Relaxed structures: Fm-3m PbS(110) on I-42d SiO2(110)

5 cells of PbS(110) on 5 of SiO2(110), with [1-12] along [001]; the film is strained by +4.1% and −3.0% in the plane and +0.7% along its normal. The learned potential PET-MAD placed the film on the substrate, for up to three pairs of terminations. DFT then relaxed up to 6 Å on each side of the interface, with the rest of the substrate held and the rest of the film rigid, and the same atoms of each slab alone.

The interface (110 O, 55 Pb, 55 S and 55 Si atoms), relaxed in r2SCAN+rVV10:
275
Lattice="-5.2997 5.0174 0 -14.5253 -10.0349 0 0 0 56" pbc="T T F"
O -13.799 -7.956 7.413
O -14.074 -2.938 7.413
O -9.049 -2.938 7.413
O -9.324 2.079 7.413
O -4.299 2.079 7.413
Si -12.62 -7.558 8.269
Si -12.894 -2.54 8.269
Si -7.87 -2.54 8.269
Si -8.144 2.477 8.269
Si -3.119 2.477 8.269
O -17.055 -6.091 8.547
O -12.03 -6.091 8.547
O -12.305 -1.074 8.547
O -7.28 -1.074 8.547
O -2.255 -1.074 8.547
O -17.091 -3.53 9.235
O -12.066 -3.53 9.235
O -7.041 -3.53 9.235
O -7.316 1.488 9.235
O -2.291 1.488 9.235
Si -17.296 -5.047 9.758
Si -12.271 -5.047 9.758
Si -12.546 -0.03 9.758
Si -7.521 -0.03 9.758
Si -2.496 -0.03 9.758
O -18.8 -5.293 10.29
O -13.775 -5.293 10.29
O -8.75 -5.293 10.29
O -9.025 -0.275 10.29
O -4 -0.275 10.29
O -16.286 -5.298 10.985
O -11.261 -5.298 10.985
O -11.535 -0.281 10.985
O -6.51 -0.281 10.985
O -1.485 -0.281 10.985
Si -19.813 -5.018 11.511
Si -14.788 -5.018 11.511
Si -9.764 -5.018 11.511
Si -10.038 0 11.511
Si -5.013 0 11.511
O -14.337 -8.507 11.999
O -14.612 -3.489 11.999
O -9.587 -3.489 11.999
O -9.862 1.528 11.999
O -4.837 1.528 11.999
O -14.475 -6.001 12.75
O -9.45 -6.001 12.75
O -9.725 -0.984 12.75
O -4.7 -0.984 12.75
O -4.975 4.034 12.75
Si -14.663 -7.526 13.241
Si -14.938 -2.509 13.241
Si -9.912 -2.509 13.241
Si -4.888 -2.509 13.241
Si -5.162 2.509 13.241
O -16.175 -7.797 13.732
O -16.45 -2.779 13.732
O -11.425 -2.779 13.732
O -6.4 -2.779 13.732
O -6.675 2.238 13.732
O -13.663 -7.797 14.478
O -13.938 -2.779 14.478
O -8.913 -2.779 14.478
O -9.187 2.238 14.478
O -4.162 2.238 14.478
Si -12.15 -7.526 14.969
Si -12.425 -2.509 14.969
Si -7.4 -2.509 14.969
Si -7.675 2.509 14.969
Si -2.65 2.509 14.969
O -16.988 -6.001 15.46
O -11.963 -6.001 15.46
O -12.237 -0.984 15.46
O -7.213 -0.984 15.46
O -2.188 -0.984 15.46
O -17.125 -3.492 16.205
O -12.1 -3.492 16.205
O -7.075 -3.492 16.205
O -7.35 1.525 16.205
O -2.325 1.525 16.205
Si -17.313 -5.017 16.696
Si -12.288 -5.017 16.696
Si -7.263 -5.017 16.696
Si -7.537 0 16.696
Si -2.513 0 16.696
O -18.825 -5.288 17.187
O -13.8 -5.288 17.187
O -8.775 -5.288 17.187
O -9.05 -0.271 17.187
O -4.025 -0.271 17.187
O -16.313 -5.288 17.932
O -11.288 -5.288 17.932
O -11.562 -0.271 17.932
O -6.537 -0.271 17.932
O -1.512 -0.271 17.932
Si -14.8 -5.017 18.423
Si -9.775 -5.017 18.423
Si -10.05 0 18.423
Si -5.025 0 18.423
Si 0 0 18.423
O -14.338 -8.51 18.914
O -14.613 -3.492 18.914
O -9.588 -3.492 18.914
O -9.862 1.525 18.914
O -4.837 1.525 18.914
O -14.475 -6.001 19.66
O -9.45 -6.001 19.66
O -9.725 -0.984 19.66
O -4.7 -0.984 19.66
O -4.975 4.034 19.66
Si -14.663 -7.526 20.151
Si -14.938 -2.509 20.151
Si -9.912 -2.509 20.151
Si -4.888 -2.509 20.151
Si -5.162 2.509 20.151
O -16.449 -2.868 20.578
O -11.445 -2.802 20.556
O -6.7 2.344 20.594
O -16.182 -7.689 20.68
O -6.368 -2.818 20.755
O -13.649 -7.831 21.381
O -13.949 -2.783 21.389
O -8.922 -2.788 21.395
O -4.188 2.205 21.382
O -9.165 2.271 21.385
Si -12.116 -7.561 21.823
Si -12.415 -2.529 21.808
Si -17.23 -7.471 21.893
Si -7.654 2.539 21.88
Si -7.42 -2.613 21.978
O -11.873 -6.001 22.169
O -12.187 -1.011 22.288
O -17.216 -5.954 22.449
O -2.204 -1.002 22.522
O -7.214 -1.13 22.569
O -12.046 -3.504 23.029
O -7.196 1.472 22.986
O -17.024 -3.445 23.11
O -2.36 1.56 23.085
O -7.249 -3.663 23.214
Si -12.217 -5.05 23.424
Si -12.522 -0.211 23.644
Si -17.264 -4.935 23.704
Si -7.47 0.036 23.651
Si -2.491 0.078 23.686
O -13.736 -5.325 23.869
O -9.014 0.021 24.109
O -8.633 -5.781 24.235
O -3.956 -0.171 24.311
O -18.668 -4.915 24.497
O -11.212 -5.338 24.634
O -14.672 -7.625 24.677
O -16.156 -5.39 24.797
O -11.421 -0.505 24.793
O -6.466 -0.133 24.909
O -1.395 0.033 24.879
Si -14.656 -6.031 24.991
Si -14.584 -9.143 25.22
Si -5.04 0.568 25.287
O -5.073 2.15 25.292
Si -9.764 -5.459 25.355
Si -10.042 0.162 25.354
O -5.14 -3.376 25.853
O -9.455 -4.062 26.09
O -14.185 -5.715 26.485
S -10.272 -6.916 26.84
S -8.917 -0.696 26.983
Pb -7.472 -3.309 27.058
S -14.35 -9.163 27.318
S -4.452 0.02 27.309
Pb -8.823 2.424 27.27
Pb -11.553 -3.879 27.388
Pb -4.701 3.101 27.353
Pb -15.624 -4.678 27.745
S -12.25 -1.128 27.744
S -9.57 -3.734 29.411
S -5.382 -2.896 29.419
Pb -14.285 -1.463 29.367
Pb -2.111 0.921 29.417
Pb -12.823 -7.578 29.504
Pb -10.242 -0.748 29.461
S -6.703 2.858 29.523
S -17.215 -6.372 29.567
S -13.478 -4.859 29.561
Pb -6.264 -0.024 29.566
S -14.644 -8.628 31.359
S -4.185 0.368 31.424
Pb -4.796 3.554 31.515
Pb -11.514 -4.2 31.636
Pb -8.788 2.568 31.571
Pb -15.5 -5.319 31.665
Pb -7.503 -3.347 31.673
S -16.231 -2.577 31.656
S -12.182 -1.472 31.683
S -8.088 -0.57 31.785
Pb -12.777 -7.958 33.751
S -17.41 -5.951 33.751
S -13.444 -4.948 33.751
S -9.479 -3.944 33.751
S -5.514 -2.941 33.751
Pb -14.112 -1.937 33.751
Pb -10.147 -0.934 33.751
Pb -6.182 0.07 33.751
Pb -2.217 1.073 33.751
S -6.849 3.08 33.751
S -14.76 -8.46 35.867
S -10.795 -7.456 35.867
Pb -15.427 -5.449 35.867
Pb -11.462 -4.446 35.867
Pb -7.497 -3.442 35.867
Pb -3.532 -2.439 35.867
S -12.129 -1.435 35.867
S -8.164 -0.432 35.867
S -4.199 0.572 35.867
Pb -4.867 3.582 35.867
Pb -12.777 -7.958 37.983
S -17.41 -5.951 37.983
S -13.444 -4.948 37.983
S -9.479 -3.944 37.983
S -5.514 -2.941 37.983
Pb -14.112 -1.937 37.983
Pb -10.147 -0.934 37.983
Pb -6.182 0.07 37.983
Pb -2.217 1.073 37.983
S -6.849 3.08 37.983
S -14.76 -8.46 40.1
S -10.795 -7.456 40.1
Pb -15.427 -5.449 40.1
Pb -11.462 -4.446 40.1
Pb -7.497 -3.442 40.1
Pb -3.532 -2.439 40.1
S -12.129 -1.435 40.1
S -8.164 -0.432 40.1
S -4.199 0.572 40.1
Pb -4.867 3.582 40.1
Pb -12.777 -7.958 42.216
S -17.41 -5.951 42.216
S -13.444 -4.948 42.216
S -9.479 -3.944 42.216
S -5.514 -2.941 42.216
Pb -14.112 -1.937 42.216
Pb -10.147 -0.934 42.216
Pb -6.182 0.07 42.216
Pb -2.217 1.073 42.216
S -6.849 3.08 42.216
S -14.712 -8.685 44.242
S -16.047 -2.664 44.242
S -12.082 -1.661 44.242
S -8.117 -0.658 44.242
S -4.152 0.346 44.242
Pb -15.451 -5.295 44.271
Pb -11.486 -4.292 44.271
Pb -7.521 -3.288 44.271
Pb -3.556 -2.285 44.271
Pb -4.891 3.736 44.271
Pb -12.809 -7.808 46.601
Pb -14.143 -1.787 46.601
Pb -10.178 -0.784 46.601
Pb -6.213 0.22 46.601
Pb -2.248 1.223 46.601
S -17.496 -5.7 46.713
S -13.531 -4.697 46.713
S -9.566 -3.693 46.713
S -5.601 -2.69 46.713
S -6.936 3.331 46.713
S -14.837 -8.083 48.458
S -10.872 -7.08 48.458
S -12.207 -1.059 48.458
S -8.242 -0.055 48.458
S -4.277 0.948 48.458
Pb -15.454 -5.493 48.56
Pb -11.489 -4.489 48.56
Pb -7.524 -3.486 48.56
Pb -8.859 2.535 48.56
Pb -4.894 3.539 48.56

The strained slab of Fm-3m PbS(110) alone (55 Pb and 55 S atoms), relaxed in r2SCAN+rVV10:
110
Lattice="-5.2997 5.0174 0 -14.5253 -10.0349 0 0 0 34.56" pbc="T T F"
Pb -15.533 -5.01 6.741
Pb -11.568 -4.007 6.741
Pb -7.602 -3.003 6.741
Pb -3.637 -1.999 6.741
Pb -4.971 4.022 6.74
S -14.816 -8.454 6.806
S -10.851 -7.45 6.803
S -12.185 -1.429 6.803
S -8.219 -0.425 6.804
S -4.255 0.578 6.804
S -17.457 -5.756 8.592
S -13.493 -4.752 8.592
S -9.527 -3.749 8.592
S -5.562 -2.745 8.592
S -6.896 3.275 8.591
Pb -12.871 -7.733 8.664
Pb -14.206 -1.711 8.663
Pb -10.24 -0.708 8.663
Pb -6.274 0.296 8.664
Pb -2.31 1.299 8.665
S -14.76 -8.643 11.008
Pb -15.486 -5.25 10.984
Pb -11.521 -4.247 10.983
Pb -7.555 -3.243 10.983
S -16.096 -2.621 11.008
Pb -3.59 -2.24 10.983
S -12.13 -1.618 11.008
S -8.166 -0.615 11.007
S -4.2 0.388 11.007
Pb -4.925 3.781 10.983
Pb -12.811 -7.919 13.037
S -17.444 -5.912 13.037
S -13.479 -4.909 13.037
S -9.514 -3.905 13.037
S -5.549 -2.902 13.037
Pb -14.146 -1.898 13.037
Pb -10.181 -0.895 13.037
Pb -6.216 0.109 13.037
Pb -2.251 1.112 13.037
S -6.883 3.119 13.037
S -14.794 -8.421 15.154
S -10.829 -7.417 15.154
Pb -15.461 -5.41 15.154
Pb -11.496 -4.407 15.154
Pb -7.531 -3.403 15.154
Pb -3.566 -2.4 15.154
S -12.164 -1.397 15.154
S -8.198 -0.393 15.154
S -4.233 0.61 15.154
Pb -4.901 3.621 15.154
Pb -12.811 -7.919 17.27
S -17.444 -5.912 17.27
S -13.479 -4.909 17.27
S -9.514 -3.905 17.27
S -5.549 -2.902 17.27
Pb -14.146 -1.898 17.27
Pb -10.181 -0.895 17.27
Pb -6.216 0.109 17.27
Pb -2.251 1.112 17.27
S -6.883 3.119 17.27
S -14.794 -8.421 19.387
S -10.829 -7.417 19.387
Pb -15.461 -5.41 19.387
Pb -11.496 -4.407 19.387
Pb -7.531 -3.403 19.387
Pb -3.566 -2.4 19.387
S -12.164 -1.397 19.387
S -8.198 -0.393 19.387
S -4.233 0.61 19.387
Pb -4.901 3.621 19.387
Pb -12.811 -7.919 21.503
S -17.444 -5.912 21.503
S -13.479 -4.909 21.503
S -9.514 -3.905 21.503
S -5.549 -2.902 21.503
Pb -14.146 -1.898 21.503
Pb -10.181 -0.895 21.503
Pb -6.216 0.109 21.503
Pb -2.251 1.112 21.503
S -6.883 3.119 21.503
S -14.746 -8.647 23.529
S -16.081 -2.626 23.529
S -12.116 -1.622 23.529
S -8.151 -0.619 23.529
S -4.186 0.385 23.529
Pb -15.485 -5.257 23.558
Pb -11.52 -4.253 23.558
Pb -7.555 -3.25 23.558
Pb -3.59 -2.246 23.558
Pb -4.925 3.775 23.558
Pb -12.843 -7.769 25.887
Pb -14.178 -1.748 25.887
Pb -10.213 -0.745 25.887
Pb -6.248 0.258 25.887
Pb -2.283 1.262 25.887
S -17.53 -5.661 26
S -13.565 -4.658 26
S -9.6 -3.654 26
S -5.635 -2.651 26
S -6.97 3.37 26
S -14.871 -8.044 27.745
S -10.906 -7.041 27.745
S -12.241 -1.02 27.745
S -8.276 -0.016 27.745
S -4.311 0.987 27.745
Pb -15.488 -5.454 27.847
Pb -11.523 -4.451 27.847
Pb -7.558 -3.447 27.847
Pb -3.593 -2.444 27.847
Pb -4.928 3.577 27.847
